Relaxed point defects in Cs8As21Sb3Mg32 (P4mm)

Each is one defect in a periodic cell, named by the atoms that it adds and removes. Nearby atoms may have rearranged, and its site needn't be the most stable one. Unless it was free, the lattice is the bulk crystal's, which may come from another functional.

Cs in place of one As atom (As20Cs9Mg32Sb3, charge -3, atomic moments summing to 0.2 μB), loosely relaxed in r2SCAN:
64
Lattice="0 0 10.9324 12.7469 0 0 0 12.7469 0" pbc="T T T"
Cs 0.049 9.601 0.026
Cs 9.475 6.531 0.087
Cs 3.263 6.595 0.054
As 3.221 2.862 2.135
Sb 6.439 12.741 2.189
As 9.582 3.365 2.434
Sb 0.147 6.549 2.375
As 12.737 12.707 2.4
As 6.319 6.507 2.513
As 3.195 9.615 2.454
As 9.587 9.609 2.463
Mg 0.949 3.985 2.782
Mg 5.445 4.115 2.778
Mg 11.299 1.781 3.643
Mg 7.96 1.797 3.719
Mg 1.549 11.13 3.735
Mg 1.631 1.441 3.762
Mg 4.755 1.51 3.814
Mg 7.996 4.918 3.837
Mg 7.949 8.085 3.808
Mg 4.799 11.128 3.785
Mg 8.046 11.207 3.83
Mg 11.151 11.239 3.806
Mg 11.159 4.873 3.897
Mg 11.162 8.109 3.879
Mg 4.751 8.072 4.006
Mg 1.765 8.123 4.189
Cs 3.211 4.994 4.83
As 9.583 0.143 5.385
As 3.192 0.005 5.489
As 6.343 3.22 5.474
As 9.545 6.47 5.509
As 6.475 9.698 5.49
As 12.655 9.688 5.524
As 0.058 3.281 5.575
Mg 7.941 1.646 7.032
Mg 11.146 1.717 7.037
Mg 1.619 1.671 7.148
Mg 4.624 7.849 7.059
Mg 7.983 11.248 7.1
Mg 11.076 11.22 7.07
Mg 4.811 1.655 7.185
Mg 7.866 4.838 7.179
Mg 11.144 4.875 7.227
Mg 7.931 8.075 7.193
Mg 1.607 11.047 7.176
Mg 4.815 11.122 7.205
Mg 1.771 7.7 7.253
Mg 11.167 8.082 7.251
Mg 1.556 4.857 7.738
Mg 4.573 5.027 7.801
As 9.507 3.219 8.401
As 6.409 0.031 8.45
As 9.521 9.672 8.494
As 6.503 6.487 8.642
As 3.216 9.588 8.553
Sb 12.714 0.024 8.67
As 3.205 3.02 8.685
As 12.529 6.488 8.725
Cs 6.616 3.028 10.598
Cs 12.358 3.175 10.688
Cs 6.31 9.539 10.901
Cs 3.186 12.632 10.88
Cs 9.572 12.627 10.913

Cs in place of one Sb atom (As21Cs9Mg32Sb2, charge +2), relaxed in r2SCAN:
64
Lattice="0 0 10.9324 12.7469 0 0 0 12.7469 0" pbc="T T T"
Cs 2.798 0.011 0.01
Cs 10.039 0.019 0.001
Cs 6.472 0.069 0.865
Sb 0.003 6.377 2.215
As 0.006 0.005 2.462
As 9.412 3.036 2.467
As 3.334 3.055 2.462
As 6.377 6.378 2.458
As 3.322 9.696 2.463
As 9.424 9.715 2.463
Mg 11.08 4.709 3.742
Mg 1.61 1.573 3.77
Mg 11.141 1.567 3.775
Mg 1.666 4.713 3.753
Mg 4.806 4.769 3.775
Mg 7.939 4.762 3.77
Mg 1.668 8.04 3.753
Mg 4.804 7.985 3.77
Mg 7.944 7.987 3.768
Mg 11.082 8.04 3.75
Mg 1.609 11.179 3.769
Mg 11.146 11.183 3.777
Mg 4.798 1.571 4.048
Mg 4.803 11.177 4.033
Mg 7.951 1.579 4.076
Mg 7.946 11.169 4.061
As 12.742 3.185 5.409
As 3.188 6.37 5.41
As 9.551 6.369 5.403
As 12.742 9.555 5.411
As 6.367 9.545 5.546
As 3.175 12.742 5.545
As 6.367 3.193 5.557
As 9.564 12.741 5.565
Mg 1.624 1.657 7.105
Mg 11.118 1.659 7.121
Mg 1.577 4.796 7.111
Mg 4.751 4.79 7.135
Mg 7.979 4.791 7.133
Mg 11.153 4.795 7.106
Mg 1.576 7.934 7.113
Mg 4.753 7.946 7.128
Mg 7.975 7.943 7.126
Mg 11.154 7.935 7.11
Mg 1.629 11.07 7.103
Mg 11.114 11.069 7.121
Mg 4.754 1.613 7.262
Mg 7.974 1.612 7.279
Mg 4.753 11.112 7.255
Mg 7.974 11.114 7.269
As 6.362 6.371 8.421
As 12.735 6.362 8.437
As 3.159 3.237 8.492
As 9.57 3.241 8.498
As 3.161 9.488 8.491
As 9.565 9.484 8.494
As 6.353 12.73 8.462
Sb 0.012 12.733 8.611
Cs 0.015 3.277 10.845
Cs 6.376 3.743 10.811
Cs 3.137 6.382 10.836
Cs 9.625 6.382 10.828
Cs 6.376 9.057 10.824
Cs 0.015 9.487 10.863

Cs in place of one Sb atom (As21Cs9Mg32Sb2, charge +4), loosely relaxed in r2SCAN:
64
Lattice="0 0 10.9324 12.7469 0 0 0 12.7469 0" pbc="T T T"
Cs 6.422 0.051 1.43
Sb 0.005 6.375 2.146
As 0.004 0.005 2.344
As 3.314 3.074 2.418
As 9.444 3.07 2.417
As 6.377 6.376 2.353
As 3.306 9.678 2.418
As 9.446 9.689 2.417
Mg 1.542 1.587 3.669
Mg 11.209 1.582 3.67
Mg 1.648 4.734 3.707
Mg 11.107 4.735 3.701
Mg 4.798 4.83 3.681
Mg 7.956 4.83 3.674
Mg 4.794 7.919 3.68
Mg 7.96 7.919 3.672
Mg 1.647 8.018 3.713
Mg 11.105 8.02 3.704
Mg 1.542 11.168 3.674
Mg 11.208 11.173 3.674
Mg 4.449 10.821 4.347
Mg 4.441 1.928 4.357
Mg 8.316 1.941 4.369
Mg 8.303 10.813 4.361
As 9.536 6.372 5.349
As -0.001 3.169 5.351
As 3.207 6.371 5.356
As 12.745 9.573 5.354
As 6.37 3.137 5.57
As 6.366 9.601 5.569
As 3.231 12.738 5.566
As 9.512 12.744 5.571
Mg 11.158 4.799 7.041
Mg 11.159 7.932 7.049
Mg 1.617 1.671 7.075
Mg 11.127 1.672 7.083
Mg 1.576 4.799 7.051
Mg 4.74 4.793 7.104
Mg 7.993 4.798 7.101
Mg 1.573 7.929 7.054
Mg 4.74 7.94 7.104
Mg 7.99 7.94 7.097
Mg 1.619 11.054 7.08
Mg 11.122 11.059 7.084
Mg 4.788 1.578 7.457
Mg 7.944 1.578 7.454
Mg 4.786 11.147 7.459
Mg 7.943 11.151 7.457
As 6.365 6.369 8.365
As 12.736 6.361 8.366
As 3.142 3.252 8.46
As 9.59 3.256 8.455
As 3.142 9.47 8.464
As 9.586 9.473 8.457
Sb 0.004 12.74 8.558
As 6.363 12.736 8.807
Cs 0.009 3.299 10.774
Cs 6.392 3.67 10.758
Cs 3.125 6.378 10.774
Cs 9.65 6.383 10.761
Cs 6.382 9.104 10.788
Cs 0.009 9.472 10.799
Cs 2.853 0.012 10.886
Cs 9.918 0.024 10.852

Cs in place of one Sb atom (As21Cs9Mg32Sb2, charge -2), loosely relaxed in r2SCAN:
64
Lattice="0 0 10.9324 12.7469 0 0 0 12.7469 0" pbc="T T T"
Cs 9.806 0.15 0.016
Cs 3.152 6.309 0
Cs 2.849 0.189 0.129
Cs 0.017 3.272 0.081
Cs 12.724 9.588 0.083
Cs 6.285 11.886 0.797
Sb 0.036 6.515 2.29
As 9.732 3.337 2.411
As 3.075 3.239 2.455
As 6.377 6.381 2.547
As 3.295 9.703 2.537
As 9.451 9.684 2.522
As 0 0.036 2.569
Mg 7.823 1.625 2.989
Mg 5.006 1.564 3.345
Mg 11.053 1.61 3.839
Mg 4.814 4.682 3.76
Mg 7.973 4.701 3.755
Mg 4.81 8.035 3.849
Mg 1.689 8.103 3.847
Mg 11.069 8.093 3.826
Mg 1.631 1.621 3.891
Mg 1.617 4.808 3.856
Mg 11.181 4.834 3.867
Mg 7.93 8.06 3.855
Mg 1.626 11.226 3.889
Mg 11.106 11.225 3.871
Mg 7.948 11.561 3.862
Mg 4.829 11.405 3.97
As 6.369 3.188 5.455
As 12.742 3.214 5.546
As 3.185 6.392 5.496
As 9.568 6.393 5.492
As 0.007 9.557 5.546
As 6.37 9.529 5.601
As 3.065 12.724 5.676
As 9.705 12.688 5.681
Mg 4.767 1.611 7.05
Mg 7.98 1.6 6.984
Mg 4.798 4.725 7.088
Mg 7.936 4.725 7.09
Mg 1.61 1.613 7.239
Mg 11.128 1.608 7.221
Mg 1.587 4.781 7.201
Mg 11.149 4.775 7.204
Mg 1.592 7.946 7.201
Mg 4.791 7.93 7.178
Mg 7.948 7.922 7.17
Mg 11.146 7.938 7.198
Mg 7.99 11.12 7.218
Mg 1.626 11.111 7.27
Mg 4.765 11.125 7.262
Mg 11.131 11.088 7.264
As 6.39 0.065 8.393
As 6.364 6.27 8.445
As 3.208 3.218 8.501
As 9.515 3.201 8.476
As 12.741 6.367 8.535
As 3.206 9.477 8.585
As 9.531 9.469 8.575
Sb 12.737 12.737 8.849
Cs 6.33 3.427 10.7
Cs 6.49 8.654 10.805
Cs 9.654 6.242 10.918

Cs in place of one Sb atom (As21Cs9Mg32Sb2, charge +3, atomic moments summing to 0.2 μB), relaxed in r2SCAN:
64
Lattice="0 0 10.9324 12.7469 0 0 0 12.7469 0" pbc="T T T"
Cs 6.438 0.099 1.067
Sb 0.005 6.378 2.181
As 0.005 0.002 2.42
As 9.419 3.045 2.445
As 3.333 3.056 2.443
As 6.376 6.378 2.422
As 3.32 9.692 2.443
As 9.43 9.706 2.443
Mg 1.583 1.577 3.732
Mg 11.17 1.574 3.734
Mg 1.659 4.72 3.73
Mg 11.092 4.72 3.722
Mg 4.802 4.793 3.741
Mg 7.948 4.792 3.735
Mg 1.659 8.029 3.735
Mg 4.798 7.958 3.739
Mg 7.952 7.96 3.735
Mg 11.092 8.029 3.73
Mg 1.583 11.171 3.736
Mg 11.17 11.175 3.739
Mg 4.662 1.706 4.174
Mg 8.094 1.719 4.195
Mg 4.674 11.045 4.151
Mg 8.076 11.038 4.169
As 12.744 3.18 5.382
As 3.193 6.368 5.386
As 9.547 6.369 5.379
As 12.743 9.558 5.386
As 6.369 3.165 5.568
As 6.366 9.57 5.557
As 3.201 12.737 5.558
As 9.538 12.74 5.569
Mg 1.622 1.668 7.093
Mg 11.121 1.671 7.104
Mg 1.574 4.799 7.088
Mg 4.741 4.792 7.126
Mg 7.99 4.795 7.123
Mg 11.158 4.799 7.08
Mg 1.572 7.927 7.09
Mg 4.741 7.941 7.12
Mg 7.986 7.941 7.116
Mg 11.158 7.93 7.087
Mg 1.623 11.054 7.095
Mg 11.117 11.056 7.105
Mg 4.762 11.12 7.343
Mg 7.965 11.123 7.349
Mg 4.765 1.6 7.353
Mg 7.965 1.6 7.362
As 6.364 6.372 8.394
As 12.735 6.36 8.415
As 3.149 3.246 8.487
As 9.582 3.252 8.488
As 3.148 9.475 8.488
As 9.578 9.475 8.486
Sb 0.008 12.734 8.583
As 6.359 12.727 8.6
Cs 0.014 3.283 10.81
Cs 6.387 3.741 10.781
Cs 3.137 6.384 10.81
Cs 9.635 6.387 10.797
Cs 6.38 9.078 10.809
Cs 0.012 9.484 10.832
Cs 2.8 0.003 10.91
Cs 10.001 0.014 10.889

Cs in place of one Sb atom (As21Cs9Mg32Sb2, charge +1, atomic moments summing to 0.2 μB), relaxed in r2SCAN:
64
Lattice="0 0 10.9324 12.7469 0 0 0 12.7469 0" pbc="T T T"
Cs 2.835 0.006 0.014
Cs 10.066 0.056 0.017
Cs 6.535 12.68 0.851
Sb 12.745 6.383 2.226
As 3.243 9.614 2.449
As 0.007 0.011 2.482
As 3.32 3.074 2.466
As 9.505 3.135 2.455
As 6.375 6.382 2.483
As 9.416 9.72 2.472
Mg 1.647 1.564 3.78
Mg 11.15 1.602 3.779
Mg 1.668 4.71 3.761
Mg 4.818 4.748 3.804
Mg 11.111 4.741 3.775
Mg 7.965 4.785 3.791
Mg 1.638 8.019 3.78
Mg 4.778 7.971 3.79
Mg 7.924 8.016 3.8
Mg 11.068 8.056 3.755
Mg 1.602 11.157 3.766
Mg 11.108 11.205 3.788
Mg 4.938 1.539 3.915
Mg 7.914 1.645 3.916
Mg 4.832 11.125 3.892
Mg 7.815 11.203 3.988
As 0.005 3.187 5.432
As 3.182 6.362 5.44
As 9.552 6.386 5.437
As 12.726 9.561 5.429
As 9.53 0.009 5.517
As 3.205 12.738 5.489
As 6.377 3.241 5.577
As 6.357 9.503 5.584
Mg 1.64 1.644 7.086
Mg 11.104 1.647 7.108
Mg 1.582 4.79 7.128
Mg 11.149 4.791 7.125
Mg 1.576 7.94 7.126
Mg 11.145 7.945 7.127
Mg 1.642 11.084 7.081
Mg 11.094 11.087 7.11
Mg 4.76 1.622 7.198
Mg 7.962 1.621 7.219
Mg 4.77 4.785 7.17
Mg 7.961 4.791 7.17
Mg 4.767 7.939 7.164
Mg 7.954 7.942 7.168
Mg 4.757 11.114 7.197
Mg 7.96 11.118 7.238
As 6.342 12.745 8.428
As 3.163 3.216 8.494
As 9.568 3.224 8.502
As 6.361 6.359 8.494
As 12.734 6.365 8.452
As 3.161 9.507 8.488
As 9.557 9.507 8.507
Sb 0.019 12.735 8.6
Cs 0.019 3.281 10.866
Cs 6.376 3.656 10.893
Cs 3.148 6.375 10.863
Cs 9.602 6.371 10.86
Cs 6.347 9.057 10.853
Cs 0.017 9.486 10.875

Cs in place of one Sb atom (As21Cs9Mg32Sb2, charge -1, atomic moments summing to 0.2 μB), loosely relaxed in r2SCAN:
64
Lattice="0 0 10.9324 12.7469 0 0 0 12.7469 0" pbc="T T T"
Cs 9.772 0.195 0.031
Cs 12.7 9.574 0.044
Cs 2.799 0.186 0.104
Cs 0.029 3.281 0.052
Cs 6.234 12.002 0.83
Sb 0.044 6.491 2.277
As 9.725 3.31 2.422
As 3.177 3.153 2.475
As 6.39 6.381 2.534
As 3.285 9.685 2.529
As 9.412 9.715 2.518
As 12.743 0.036 2.551
Mg 7.838 1.654 3.144
Mg 5.035 1.49 3.587
Mg 11.118 1.648 3.838
Mg 4.85 4.672 3.766
Mg 8 4.736 3.766
Mg 1.659 4.768 3.813
Mg 4.804 7.999 3.837
Mg 1.678 8.085 3.841
Mg 11.068 8.104 3.794
Mg 11.075 11.248 3.841
Mg 1.636 1.609 3.875
Mg 11.201 4.831 3.862
Mg 7.924 8.058 3.854
Mg 1.602 11.209 3.861
Mg 7.839 11.469 3.935
Mg 4.811 11.255 4.031
As 0.013 3.217 5.524
As 6.378 3.185 5.482
As 3.193 6.382 5.479
As 9.568 6.399 5.475
As 12.744 9.57 5.509
As 3.122 0.003 5.621
As 6.369 9.517 5.621
As 9.628 12.738 5.6
Mg 7.972 1.615 7.036
Mg 4.773 1.622 7.116
Mg 4.793 4.729 7.104
Mg 7.945 4.733 7.106
Mg 1.61 1.63 7.202
Mg 11.114 1.627 7.173
Mg 1.591 4.788 7.179
Mg 11.157 4.784 7.186
Mg 4.785 7.931 7.185
Mg 7.953 7.922 7.172
Mg 1.59 7.954 7.178
Mg 11.15 7.951 7.172
Mg 1.628 11.117 7.215
Mg 7.975 11.13 7.234
Mg 11.103 11.108 7.187
Mg 4.774 11.13 7.289
As 6.389 0.061 8.437
As 6.366 6.278 8.449
As 3.191 3.22 8.508
As 9.539 3.214 8.48
As 12.744 6.378 8.508
As 9.54 9.49 8.546
As 3.188 9.494 8.571
Sb 12.722 12.744 8.778
Cs 6.35 3.403 10.792
Cs 6.528 8.664 10.811
Cs 9.665 6.244 10.904
Cs 3.173 6.316 10.911

Mg in place of one As atom (As20Cs8Mg33Sb3, charge -1), relaxed in r2SCAN:
64
Lattice="0 0 10.9324 12.7469 0 0 0 12.7469 0" pbc="T T T"
Cs 9.533 6.418 0.007
Cs 6.42 9.528 0.007
Cs 12.724 9.497 0.038
Cs 9.499 12.722 0.039
Mg 3.196 3.183 1.566
Sb 6.2 0.207 2.302
Sb 0.204 6.194 2.301
As 12.626 12.626 2.434
As 9.567 3.195 2.5
As 6.503 6.501 2.45
As 3.195 9.566 2.501
As 9.565 9.564 2.467
Mg 1.544 1.535 3.497
Mg 4.837 4.838 3.501
Mg 11.132 1.539 3.786
Mg 7.999 4.832 3.798
Mg 11.193 7.93 3.781
Mg 4.834 7.999 3.798
Mg 8.023 8.021 3.849
Mg 1.539 11.131 3.786
Mg 11.11 11.11 3.837
Mg 7.931 11.192 3.782
Mg 7.936 1.7 3.867
Mg 11.206 4.686 3.857
Mg 1.7 7.933 3.866
Mg 4.687 11.207 3.855
Mg 4.45 1.931 3.982
Mg 1.931 4.448 3.98
As 6.423 3.208 5.535
As 12.704 3.158 5.522
As 3.209 6.422 5.533
As 9.589 6.38 5.484
As 12.734 9.521 5.484
As 6.38 9.589 5.483
As 3.158 12.702 5.522
As 9.522 12.734 5.485
Mg 1.63 1.63 7.076
Mg 11.103 1.63 7.134
Mg 4.778 4.778 7.1
Mg 1.631 11.101 7.134
Mg 11.099 11.099 7.138
Mg 4.783 1.589 7.202
Mg 7.944 1.592 7.18
Mg 1.589 4.782 7.2
Mg 7.963 4.782 7.153
Mg 11.148 4.767 7.169
Mg 1.594 7.942 7.179
Mg 11.146 7.945 7.17
Mg 4.782 7.961 7.153
Mg 7.958 7.957 7.154
Mg 4.768 11.147 7.168
Mg 7.946 11.145 7.17
As 3.196 3.197 8.48
As 9.529 3.198 8.495
As 6.381 6.38 8.471
As 12.725 6.367 8.505
As 3.198 9.527 8.495
As 9.528 9.527 8.49
As 6.368 12.724 8.505
Sb 12.729 12.725 8.685
Cs 12.459 3.186 10.842
Cs 6.605 3.319 10.785
Cs 3.32 6.593 10.786
Cs 3.189 12.446 10.837

Mg in place of one Sb atom (As21Cs8Mg33Sb2, charge -1, atomic moments summing to 0.5 μB), loosely relaxed in r2SCAN:
64
Lattice="0 0 10.9324 12.7469 0 0 0 12.7469 0" pbc="T T T"
Cs 3.29 0.013 0.023
Cs 0.008 3.29 0.022
Cs 12.714 9.453 0.023
Cs 9.454 12.709 0.024
Sb 6.389 0.014 2.232
Sb 0.014 6.394 2.226
As 3.197 3.196 2.446
As 9.571 3.199 2.43
As 6.383 6.383 2.423
As 3.2 9.574 2.43
As 0.013 0.015 2.453
As 9.579 9.581 2.454
Mg 7.975 4.787 3.744
Mg 4.786 7.977 3.743
Mg 7.977 7.978 3.742
Mg 1.599 1.602 3.802
Mg 4.75 1.624 3.803
Mg 8.023 1.636 3.809
Mg 11.169 1.607 3.773
Mg 1.622 4.753 3.797
Mg 4.788 4.789 3.752
Mg 11.139 4.758 3.788
Mg 1.636 8.023 3.805
Mg 11.135 8.017 3.809
Mg 4.754 11.139 3.794
Mg 8.017 11.135 3.813
Mg 1.605 11.169 3.773
Mg 11.175 11.174 3.814
As 3.21 0.001 5.44
As 0 3.221 5.43
As 6.385 3.194 5.442
As 3.194 6.385 5.441
As 9.552 6.369 5.434
As 6.368 9.554 5.434
As 9.561 0.003 5.465
As 0.002 9.554 5.458
Mg 4.768 1.601 7.141
Mg 7.988 1.573 7.14
Mg 1.6 4.769 7.139
Mg 4.788 4.788 7.109
Mg 7.966 4.767 7.122
Mg 11.158 4.755 7.12
Mg 7.927 7.928 7.095
Mg 1.572 7.986 7.139
Mg 4.768 7.966 7.121
Mg 11.126 7.962 7.146
Mg 7.963 11.126 7.147
Mg 4.754 11.158 7.123
Mg 11.221 1.556 7.181
Mg 1.544 11.207 7.182
Mg 1.574 1.586 7.288
Mg 11.136 11.124 7.352
As 6.359 6.359 8.437
As 12.736 6.364 8.439
As 6.364 12.737 8.44
As 3.244 3.244 8.472
As 9.553 3.188 8.453
As 9.457 9.458 8.476
As 3.188 9.552 8.454
Mg 12.726 12.724 9.072
Cs 6.383 3.264 10.858
Cs 3.263 6.381 10.857
Cs 9.486 6.37 10.858
Cs 6.367 9.486 10.86

Mg in place of one Sb atom (As21Cs8Mg33Sb2, charge -3), relaxed in r2SCAN:
64
Lattice="0 0 10.9324 12.7469 0 0 0 12.7469 0" pbc="T T T"
Cs 9.447 0.004 0.011
Cs 0.012 9.445 0.014
Cs 3.242 0.041 0.095
Cs 0.029 3.244 0.095
Sb 6.404 0.014 2.156
Sb 0.01 6.402 2.16
As 9.585 3.194 2.433
As 6.383 6.384 2.393
As 3.194 9.585 2.434
As 0.013 0.016 2.528
As 3.169 3.171 2.47
As 9.593 9.592 2.451
Mg 4.779 4.779 3.733
Mg 7.979 4.786 3.717
Mg 4.786 7.98 3.717
Mg 7.984 7.985 3.728
Mg 4.754 1.589 3.785
Mg 8.003 1.628 3.776
Mg 1.587 4.753 3.787
Mg 11.158 4.768 3.78
Mg 1.626 8.005 3.778
Mg 11.157 8.013 3.779
Mg 4.771 11.158 3.776
Mg 8.011 11.157 3.777
Mg 1.583 1.584 3.922
Mg 11.163 1.602 3.865
Mg 1.601 11.165 3.864
Mg 11.176 11.177 3.878
As 9.472 0.024 5.423
As 6.367 3.205 5.402
As 12.726 3.259 5.438
As 3.203 6.367 5.404
As 9.549 6.382 5.4
As 0.024 9.477 5.425
As 6.381 9.548 5.398
As 3.261 12.726 5.434
Mg 4.725 1.572 7.127
Mg 7.969 1.597 7.1
Mg 1.571 4.724 7.129
Mg 11.142 4.75 7.106
Mg 4.779 4.777 7.088
Mg 7.945 4.794 7.07
Mg 4.795 7.945 7.07
Mg 1.596 7.971 7.102
Mg 7.954 7.955 7.069
Mg 11.162 7.996 7.109
Mg 4.751 11.142 7.104
Mg 7.992 11.162 7.107
Mg 1.478 1.478 7.417
Mg 11.235 1.521 7.406
Mg 1.523 11.235 7.408
Mg 11.242 11.243 7.379
As 9.469 3.253 8.438
As 6.37 6.369 8.399
As 12.736 6.363 8.422
As 3.255 9.47 8.437
As 9.495 9.498 8.424
As 6.362 12.736 8.422
As 3.24 3.238 8.458
Mg 12.721 12.72 9.231
Cs 6.382 3.265 10.818
Cs 3.264 6.376 10.818
Cs 9.508 6.382 10.812
Cs 6.372 9.508 10.812

Mg in place of one Sb atom (As21Cs8Mg33Sb2, charge -2, atomic moments summing to 0.2 μB), relaxed in r2SCAN:
64
Lattice="0 0 10.9324 12.7469 0 0 0 12.7469 0" pbc="T T T"
Cs 9.446 0.002 0.015
Cs 0.007 9.448 0.018
Cs 3.26 0.029 0.061
Cs 0.02 3.261 0.062
Sb 6.391 0.015 2.19
Sb 0.016 6.392 2.193
As 3.184 3.184 2.444
As 9.581 3.191 2.431
As 6.382 6.383 2.397
As 3.191 9.581 2.43
As 9.588 9.588 2.438
As 0.016 0.017 2.501
Mg 4.782 4.782 3.729
Mg 7.978 4.784 3.718
Mg 4.784 7.978 3.718
Mg 7.982 7.983 3.717
Mg 4.748 1.606 3.787
Mg 8.019 1.624 3.789
Mg 11.166 1.605 3.835
Mg 1.605 4.747 3.789
Mg 11.152 4.757 3.779
Mg 1.624 8.02 3.79
Mg 11.147 8.021 3.789
Mg 8.02 11.147 3.788
Mg 1.605 11.166 3.835
Mg 4.757 11.152 3.778
Mg 11.172 11.172 3.837
Mg 1.599 1.6 3.856
As 9.531 0.007 5.45
As 6.372 3.196 5.411
As 12.739 3.233 5.437
As 3.195 6.372 5.412
As 9.552 6.379 5.406
As 6.379 9.551 5.404
As 3.235 12.739 5.435
As 0.007 9.533 5.45
Mg 4.737 1.581 7.13
Mg 7.976 1.595 7.122
Mg 1.581 4.737 7.132
Mg 4.779 4.779 7.092
Mg 7.941 4.794 7.074
Mg 11.138 4.755 7.117
Mg 4.794 7.942 7.074
Mg 7.942 7.944 7.077
Mg 1.595 7.977 7.123
Mg 11.147 7.988 7.123
Mg 4.755 11.138 7.116
Mg 7.986 11.148 7.122
Mg 1.525 1.525 7.388
Mg 11.194 1.568 7.398
Mg 1.569 11.196 7.397
Mg 11.183 11.184 7.398
As 6.363 6.363 8.403
As 12.736 6.363 8.423
As 6.363 12.736 8.422
As 3.245 3.244 8.468
As 9.464 3.265 8.456
As 3.265 9.466 8.455
As 9.471 9.473 8.454
Mg 12.721 12.721 9.124
Cs 6.379 3.268 10.827
Cs 3.266 6.375 10.827
Cs 9.5 6.376 10.824
Cs 6.369 9.5 10.824

Sb in place of one Mg atom (As42Cs16Mg63Sb7, charge +3), relaxed in r2SCAN:
128
Lattice="0 12.7469 -10.9324 12.7469 0 -10.9324 -12.7469 0 -10.9324" pbc="T T T"
As -0.017 12.733 -30.47
Mg -1.605 11.144 -29.147
Mg 1.546 11.139 -29.144
As 0.007 9.57 -27.4
Mg -1.669 11.079 -25.885
Mg 1.652 10.977 -25.789
Mg -1.586 7.94 -25.676
Mg 1.608 7.897 -25.681
Mg -4.807 11.16 -25.676
Mg 4.834 11.108 -25.611
As 0.001 6.36 -24.364
As 3.201 9.523 -24.371
As -3.162 9.585 -24.394
Cs -0.006 3.224 -21.98
Cs -3.249 6.389 -21.977
Cs 3.273 6.363 -21.975
Cs -6.359 9.498 -21.976
Cs -9.524 12.742 -21.98
Cs 0.021 9.5 -21.899
Cs 6.409 9.472 -21.933
Cs 9.551 12.71 -21.945
Cs 3.23 12.673 -21.838
Sb 0.001 6.372 -19.657
Sb 6.382 12.745 -19.681
As 3.213 3.215 -19.528
As -6.377 6.372 -19.469
As 6.39 6.392 -19.478
As 9.548 9.55 -19.468
As -3.183 9.566 -19.47
As 3.187 9.561 -19.456
As -3.196 3.188 -19.431
As -9.56 9.554 -19.432
Mg 1.594 1.595 -18.364
Mg -1.61 1.548 -18.211
Mg 4.768 1.681 -18.152
Mg -7.98 4.769 -18.165
Mg 1.679 4.771 -18.153
Mg 4.805 4.807 -18.206
Mg 7.985 4.803 -18.166
Mg -1.734 4.852 -18.184
Mg -4.781 7.968 -18.176
Mg 4.801 7.987 -18.166
Mg -7.897 11.015 -18.183
Mg -1.578 11.17 -18.17
Mg 1.592 11.173 -18.16
Mg -4.779 1.628 -18.09
Mg -4.826 4.78 -18.116
Mg -7.969 7.923 -18.116
Mg -11.12 7.97 -18.09
Mg -1.624 8.036 -18.082
Mg 1.624 8.03 -18.093
Mg 7.966 7.968 -18.125
Mg 11.102 7.985 -18.117
Mg -4.713 11.125 -18.083
Mg 4.744 11.13 -18.099
Mg 7.983 11.103 -18.117
As -3.178 0.008 -16.468
As 3.152 0.051 -16.486
As 0.049 3.153 -16.486
As 6.366 3.184 -16.466
As 3.184 6.367 -16.466
As -6.385 3.187 -16.448
As -9.56 6.363 -16.448
As -3.183 6.369 -16.44
As 9.555 6.38 -16.434
As -6.379 9.565 -16.441
As 0.003 9.57 -16.448
As 6.379 9.556 -16.434
Sb 1.624 1.625 -14.905
Mg -1.77 1.652 -14.856
Mg 4.826 4.826 -14.939
Mg -7.983 1.591 -14.757
Mg 4.924 1.573 -14.814
Mg -11.155 4.764 -14.758
Mg -7.971 4.776 -14.768
Mg -4.812 4.786 -14.787
Mg 7.982 4.78 -14.767
Mg 11.16 4.781 -14.766
Mg 1.574 4.924 -14.814
Mg -7.96 7.935 -14.787
Mg -4.787 7.96 -14.756
Mg -1.594 7.984 -14.765
Mg 4.78 7.981 -14.767
Mg 7.963 7.963 -14.776
Mg -1.622 11.125 -14.787
Mg 1.639 11.139 -14.798
Mg -4.763 11.153 -14.765
Mg 4.781 11.16 -14.765
Mg -4.85 1.608 -14.749
Mg 8.018 1.585 -14.745
Mg -1.639 4.834 -14.679
Mg 1.585 8.017 -14.745
As 3.158 3.158 -13.505
As 6.335 6.334 -13.472
As -6.377 6.37 -13.452
As -6.386 0.001 -13.431
As 6.392 0.005 -13.427
As -9.546 3.201 -13.443
As -3.224 3.201 -13.438
As 9.556 3.207 -13.441
As 0.006 6.392 -13.428
As -3.203 9.543 -13.45
As 3.208 9.555 -13.441
Sb 0.037 0.036 -13.277
Cs -3.249 0.02 -10.968
Cs 6.483 3.246 -10.969
Cs -6.384 3.274 -11.042
Cs -3.275 6.409 -11.002
Cs 3.246 6.482 -10.969
Cs -0.037 9.552 -11.013
Cs -0.076 3.23 -10.905
Sb -6.379 0.004 -8.725
Sb -0.004 6.384 -8.749
As -0.001 0.001 -8.568
As 3.186 3.188 -8.562
As -3.187 3.189 -8.524
Mg -4.719 1.625 -7.161
Mg -1.575 1.593 -7.228
Mg 1.591 1.592 -7.244
Mg 4.736 1.624 -7.189
Mg -1.618 4.746 -7.166
Mg 1.622 4.738 -7.189
As -3.177 0.003 -5.516
As 3.184 0.005 -5.527
As 0.004 3.185 -5.528
Mg -1.607 1.639 -3.866
Mg 1.632 1.632 -3.871
Sb 0.007 0.006 -2.292
